Relaxed point defects in Pt5In3 (R3m)

Each is one defect in a periodic cell, named by the atoms that it adds and removes. Nearby atoms may have rearranged, and its site needn't be the most stable one. Unless it was free, the lattice is the bulk crystal's, which may come from another functional.

One Pt vacancy (In30Pt49), relaxed in r2SCAN:
79
Lattice="5.5966 9.6937 0 5.5966 -9.6937 0 22.3866 12.9249 -13.8357" pbc="T T T"
Pt 27.983 9.694 -13.826
In 27.983 16.156 -13.803
Pt 25.171 3.229 -11.682
Pt 26.579 5.668 -11.682
Pt 20.978 10.491 -11.682
Pt 23.795 10.491 -11.682
Pt 25.199 12.922 -11.682
Pt 23.791 15.362 -11.682
Pt 23.797 5.648 -11.629
Pt 22.387 8.091 -11.629
In 22.387 12.925 -11.61
Pt 26.572 15.342 -11.629
In 25.175 8.072 -11.479
Pt 27.983 8.112 -11.549
Pt 26.613 10.485 -11.549
Pt 29.353 10.485 -11.549
In 27.983 12.936 -11.479
In 25.195 17.766 -11.479
In 19.564 1.63 -9.234
Pt 18.16 4.022 -9.189
In 16.79 6.434 -9.234
In 22.387 6.462 -9.227
In 19.613 11.324 -9.234
Pt 22.387 11.343 -9.189
Pt 21.017 13.716 -9.189
Pt 20.957 4.046 -9.086
Pt 19.58 6.433 -9.086
Pt 15.394 8.888 -9.096
Pt 18.185 8.888 -9.096
Pt 21.009 8.908 -9.086
Pt 23.764 8.908 -9.086
Pt 16.79 11.305 -9.096
Pt 18.219 13.74 -9.086
Pt 19.597 16.126 -9.086
In 16.79 0.269 -6.908
In 14.225 4.712 -6.908
In 19.355 4.712 -6.908
In 13.963 8.061 -6.926
In 19.617 8.061 -6.926
In 16.79 9.694 -6.891
In 16.79 12.958 -6.926
Pt 13.977 -3.234 -4.748
Pt 12.601 -0.813 -4.712
Pt 15.386 -0.794 -4.748
Pt 11.193 1.626 -4.712
Pt 9.785 4.028 -4.748
Pt 12.602 4.028 -4.748
In 11.193 6.462 -4.719
Pt 14.006 6.46 -4.748
Pt 12.598 8.899 -4.748
Pt 15.382 8.881 -4.712
In 14.002 1.622 -4.584
Pt 16.79 1.655 -4.639
Pt 15.425 4.019 -4.639
Pt 18.155 4.019 -4.639
In 16.79 6.45 -4.584
In 13.981 11.315 -4.584
In 8.399 -4.849 -2.333
Pt 6.963 -2.442 -2.284
In 5.597 0.004 -2.333
In 11.193 0 -2.302
In 8.391 4.845 -2.333
Pt 11.193 4.885 -2.284
Pt 9.827 7.251 -2.284
Pt 9.766 -2.418 -2.185
Pt 8.386 -0.028 -2.185
Pt 4.203 2.427 -2.161
Pt 6.99 2.427 -2.161
Pt 9.814 2.445 -2.185
Pt 12.573 2.445 -2.185
Pt 5.597 4.84 -2.161
Pt 7.024 7.276 -2.185
Pt 8.404 9.666 -2.185
In 5.597 -6.235 0
In 2.995 -1.729 0
In 8.198 -1.729 0
In 2.77 1.599 -0.019
In 8.423 1.599 -0.019
In 5.597 6.495 -0.019
